Relaxed structures: TiN(001) on Al-ended Ti2AlC(0001) (211 MAX structure)

The metal film is strained to fit the substrate, and the learned potential PET-MAD placed it. DFT then relaxed the substrate's upper half and the film's two nearest planes, with the rest of the film rigid.

The substrate's slab alone (24 Al, 24 C and 48 Ti atoms), relaxed in r2SCAN+rVV10:
96
Lattice="4.5741 7.9226 0 -10.673 2.6409 0 0 0 31.2174" pbc="T T F"
Ti -6.099 1.761 5.5
Ti -3.05 1.761 5.5
Ti -0.001 1.761 5.5
Ti -7.624 4.401 5.5
Ti -4.575 4.401 5.5
Ti -1.525 4.401 5.5
Ti 1.524 4.401 5.5
Ti -6.099 7.042 5.5
Ti -3.05 7.042 5.5
Ti -0.001 7.042 5.5
Ti 3.049 7.042 5.5
Ti -4.575 9.683 5.5
C -0.001 0 6.618
C -7.624 2.641 6.618
C -4.575 2.641 6.618
C -1.525 2.641 6.618
C 1.524 2.641 6.618
C -6.099 5.281 6.618
C -3.05 5.281 6.618
C -0.001 5.281 6.618
C 3.049 5.281 6.618
C -4.575 7.922 6.618
C -1.525 7.922 6.618
C 1.524 7.922 6.618
Ti -1.525 0.88 7.792
Ti -9.149 3.52 7.792
Ti -6.1 3.52 7.792
Ti -3.05 3.52 7.792
Ti -0.001 3.52 7.792
Ti -7.624 6.161 7.792
Ti -4.575 6.161 7.792
Ti -1.525 6.161 7.792
Ti 1.524 6.161 7.792
Ti -6.1 8.802 7.792
Ti -3.05 8.802 7.792
Ti -0.001 8.802 7.792
Al -6.099 1.761 10.059
Al -3.049 1.761 10.059
Al 0 1.761 10.059
Al -7.624 4.401 10.059
Al -4.574 4.401 10.059
Al -1.525 4.401 10.059
Al 1.525 4.401 10.059
Al -6.099 7.042 10.059
Al -3.049 7.042 10.059
Al 0 7.042 10.059
Al 3.049 7.042 10.059
Al -4.574 9.683 10.059
Ti -1.525 0.88 12.334
Ti -9.148 3.521 12.334
Ti -6.099 3.521 12.334
Ti -3.049 3.521 12.334
Ti 0 3.521 12.334
Ti -7.624 6.162 12.334
Ti -4.574 6.162 12.334
Ti -1.525 6.162 12.334
Ti 1.525 6.162 12.334
Ti -6.099 8.803 12.334
Ti -3.049 8.803 12.334
Ti 0 8.803 12.334
C 0 0 13.472
C -7.624 2.641 13.472
C -4.574 2.641 13.472
C -1.525 2.641 13.472
C 1.524 2.641 13.472
C -6.099 5.282 13.472
C -3.05 5.282 13.472
C 0 5.282 13.472
C 3.049 5.282 13.472
C -4.575 7.923 13.472
C -1.525 7.923 13.472
C 1.524 7.923 13.472
Ti -6.099 1.761 14.634
Ti -3.05 1.761 14.634
Ti -0.001 1.761 14.634
Ti -7.624 4.402 14.634
Ti -4.575 4.402 14.634
Ti -1.525 4.402 14.634
Ti 1.524 4.402 14.634
Ti -6.099 7.043 14.634
Ti -3.05 7.042 14.634
Ti -0.001 7.042 14.634
Ti 3.049 7.042 14.634
Ti -4.575 9.683 14.634
Al -1.525 0.88 16.864
Al -9.149 3.521 16.864
Al -6.099 3.521 16.864
Al -3.05 3.521 16.864
Al 0 3.521 16.864
Al -7.624 6.162 16.864
Al -4.575 6.162 16.864
Al -1.525 6.162 16.864
Al 1.524 6.162 16.864
Al -6.099 8.803 16.864
Al -3.05 8.803 16.864
Al 0 8.803 16.864

The strained film alone (44 N and 44 Ti atoms), relaxed in r2SCAN+rVV10:
88
Lattice="4.5741 7.9226 0 -10.673 2.6409 0 0 0 31.2174" pbc="T T F"
N -0.852 2.411 19.08
N -5.149 2.651 19.08
N -9.446 2.891 19.08
N 1.366 4.332 19.08
N -2.931 4.572 19.08
N -7.228 4.812 19.08
N 3.583 6.252 19.08
N -0.714 6.492 19.08
N -5.01 6.732 19.08
N 1.504 8.413 19.08
N -2.793 8.653 19.08
Ti -0.921 0.371 19.242
Ti 1.297 2.291 19.242
Ti -3 2.531 19.242
Ti -7.297 2.771 19.242
Ti -0.782 4.452 19.242
Ti -5.079 4.692 19.242
Ti 1.435 6.373 19.242
Ti -2.862 6.613 19.242
Ti -7.159 6.853 19.242
Ti -0.644 8.533 19.242
Ti -4.941 8.773 19.242
N -0.921 0.371 21.245
N 1.297 2.291 21.245
N -3 2.531 21.245
N -7.297 2.771 21.245
N -0.782 4.452 21.245
N -5.079 4.692 21.245
N 1.435 6.373 21.245
N -2.862 6.613 21.245
N -7.158 6.853 21.245
N -0.644 8.533 21.245
N -4.941 8.773 21.245
Ti -0.852 2.411 21.253
Ti -5.149 2.651 21.253
Ti -9.445 2.891 21.253
Ti 1.366 4.332 21.253
Ti -2.931 4.572 21.253
Ti -7.228 4.812 21.253
Ti 3.584 6.253 21.253
Ti -0.713 6.493 21.253
Ti -5.01 6.733 21.253
Ti 1.505 8.413 21.253
Ti -2.792 8.653 21.253
Ti -0.922 0.371 23.378
Ti 1.296 2.291 23.378
N -0.853 2.411 23.378
Ti -3.001 2.531 23.378
N -5.15 2.651 23.378
Ti -7.298 2.771 23.378
N -9.447 2.891 23.378
N 1.365 4.332 23.378
Ti -0.783 4.452 23.378
N -2.932 4.572 23.378
Ti -5.08 4.692 23.378
N -7.229 4.812 23.378
N 3.583 6.252 23.378
Ti 1.434 6.373 23.378
N -0.714 6.493 23.378
Ti -2.863 6.613 23.378
N -5.011 6.733 23.378
Ti -7.16 6.853 23.378
N 1.504 8.413 23.378
Ti -0.645 8.533 23.378
N -2.793 8.653 23.378
Ti -4.942 8.773 23.378
N -0.922 0.371 25.491
N 1.296 2.291 25.491
Ti -0.853 2.411 25.491
N -3.001 2.531 25.491
Ti -5.15 2.651 25.491
N -7.298 2.771 25.491
Ti -9.447 2.891 25.491
Ti 1.365 4.332 25.491
N -0.783 4.452 25.491
Ti -2.932 4.572 25.491
N -5.08 4.692 25.491
Ti -7.229 4.812 25.491
Ti 3.583 6.253 25.491
N 1.434 6.373 25.491
Ti -0.714 6.493 25.491
N -2.863 6.613 25.491
Ti -5.011 6.733 25.491
N -7.16 6.853 25.491
Ti 1.504 8.413 25.491
N -0.645 8.533 25.491
Ti -2.793 8.653 25.491
N -4.942 8.773 25.491
